Relaxed structures: Zn0.1875Cd0.8125Te/Cd0.125Mg0.875Te on Zn0.125Cd0.875Te(001)

Each layer is strained to the substrate's lattice, and an alloy is one quasirandom cell.

Bulk Cd0.125Mg0.875Te, strained in its (001) plane (2 Cd, 14 Mg and 16 Te atoms), relaxed in r2SCAN+rVV10:
32
Lattice="9.1542 0 0 0 9.1542 0 0 0 12.8914" pbc="T T T"
Mg 4.574 0.001 0.796
Mg 0.003 4.576 0.81
Mg 4.575 4.577 0.802
Cd 0.008 9.151 0.799
Te 2.289 4.578 2.417
Te 6.864 4.607 2.397
Te 6.841 9.129 2.417
Te 2.318 9.153 2.438
Mg 2.287 2.291 4.025
Cd 6.863 2.296 4.036
Mg 2.288 6.863 4.032
Mg 6.866 6.863 4.038
Te 0.001 6.866 5.641
Te 4.576 6.865 5.643
Te 0.028 2.288 5.661
Te 4.545 2.289 5.665
Mg 0.001 4.579 7.254
Mg 4.576 4.579 7.255
Mg 0.001 9.151 7.255
Mg 4.577 9.151 7.256
Te 6.866 0 8.863
Te 2.289 4.578 8.863
Te 6.865 4.577 8.86
Te 2.288 9.153 8.867
Mg 2.291 2.289 10.472
Mg 6.864 2.289 10.471
Mg 2.291 6.865 10.471
Mg 6.863 6.866 10.47
Te 0 2.316 12.064
Te 4.578 2.29 12.084
Te 0 6.833 12.06
Te 4.576 6.865 12.082

A superlattice of the two layers (24 Cd, 20 Mg, 48 Te and 4 Zn atoms), relaxed in r2SCAN:
96
Lattice="9.1542 0 0 0 9.1542 0 0 0 38.5585" pbc="T T T"
Cd 0.002 4.586 0.717
Cd 4.574 4.586 0.79
Zn 0.003 9.149 0.756
Cd 4.575 9.147 0.792
Te 6.992 0 2.298
Te 2.162 9.151 2.307
Te 2.259 4.582 2.401
Te 6.894 4.579 2.392
Cd 2.208 2.263 4.003
Cd 6.946 2.262 3.999
Cd 2.207 6.894 4.012
Cd 6.946 6.894 4.002
Te 4.578 2.282 5.539
Te 4.579 6.875 5.544
Te 9.153 2.288 5.77
Te 9.151 6.868 5.775
Cd 4.578 0.002 7.183
Zn 9.153 0.002 7.189
Cd 4.578 4.577 7.186
Zn 9.153 4.577 7.196
Te 2.182 0.001 8.692
Te 6.972 0.001 8.694
Te 2.176 4.577 8.72
Te 6.979 4.577 8.722
Cd 2.22 2.273 10.362
Cd 6.934 2.273 10.363
Cd 2.22 6.882 10.362
Cd 6.935 6.882 10.363
Te 4.577 2.285 11.917
Te 4.577 6.869 11.918
Te 0 2.183 12.107
Te 0 6.971 12.108
Zn 0 0 13.631
Cd 4.579 0.001 13.58
Cd 4.578 4.577 13.561
Cd 9.153 4.576 13.623
Te 2.198 0.002 15.136
Te 6.957 0.001 15.14
Te 2.309 4.574 15.231
Te 6.845 4.576 15.234
Cd 2.281 2.258 16.839
Cd 6.873 2.259 16.842
Cd 2.283 6.895 16.832
Cd 6.873 6.895 16.839
Te 0.001 2.312 18.506
Te 4.576 2.269 18.497
Te 0.005 6.836 18.498
Te 4.575 6.886 18.49
Mg 4.571 -0.001 20.095
Mg 0.008 4.576 20.121
Mg 4.57 4.579 20.063
Cd 0.01 9.148 20.122
Te 2.304 4.579 21.697
Te 6.851 4.611 21.671
Te 6.83 9.123 21.717
Te 2.329 9.152 21.744
Mg 2.291 2.301 23.304
Cd 6.857 2.302 23.317
Mg 2.294 6.854 23.316
Mg 6.862 6.854 23.326
Te 0.031 2.291 24.933
Te 4.54 2.292 24.947
Te 0.002 6.863 24.908
Te 4.576 6.863 24.919
Mg 0.001 4.584 26.514
Mg 4.576 4.585 26.52
Mg 0.001 9.147 26.513
Mg 4.576 9.147 26.519
Te 6.866 -0.001 28.112
Te 2.289 4.578 28.108
Te 6.865 4.577 28.105
Te 2.288 9.152 28.115
Mg 2.298 2.292 29.703
Mg 6.857 2.292 29.704
Mg 2.298 6.862 29.703
Mg 6.857 6.861 29.703
Te 0.001 2.324 31.279
Te 4.577 2.303 31.313
Te 0.003 6.823 31.273
Te 4.575 6.851 31.31
Mg 4.571 -0.001 32.879
Mg 0.007 4.576 32.919
Mg 4.57 4.578 32.936
Cd 0.009 9.149 32.888
Te 2.274 4.579 34.54
Te 6.879 4.61 34.514
Te 6.834 9.12 34.491
Te 2.324 9.151 34.518
Mg 2.267 2.274 36.113
Cd 6.885 2.274 36.124
Mg 2.27 6.88 36.125
Mg 6.886 6.879 36.136
Te 4.544 2.291 37.708
Te 4.576 6.865 37.681
Te 0.003 6.983 37.748
Te 0.029 2.175 37.771
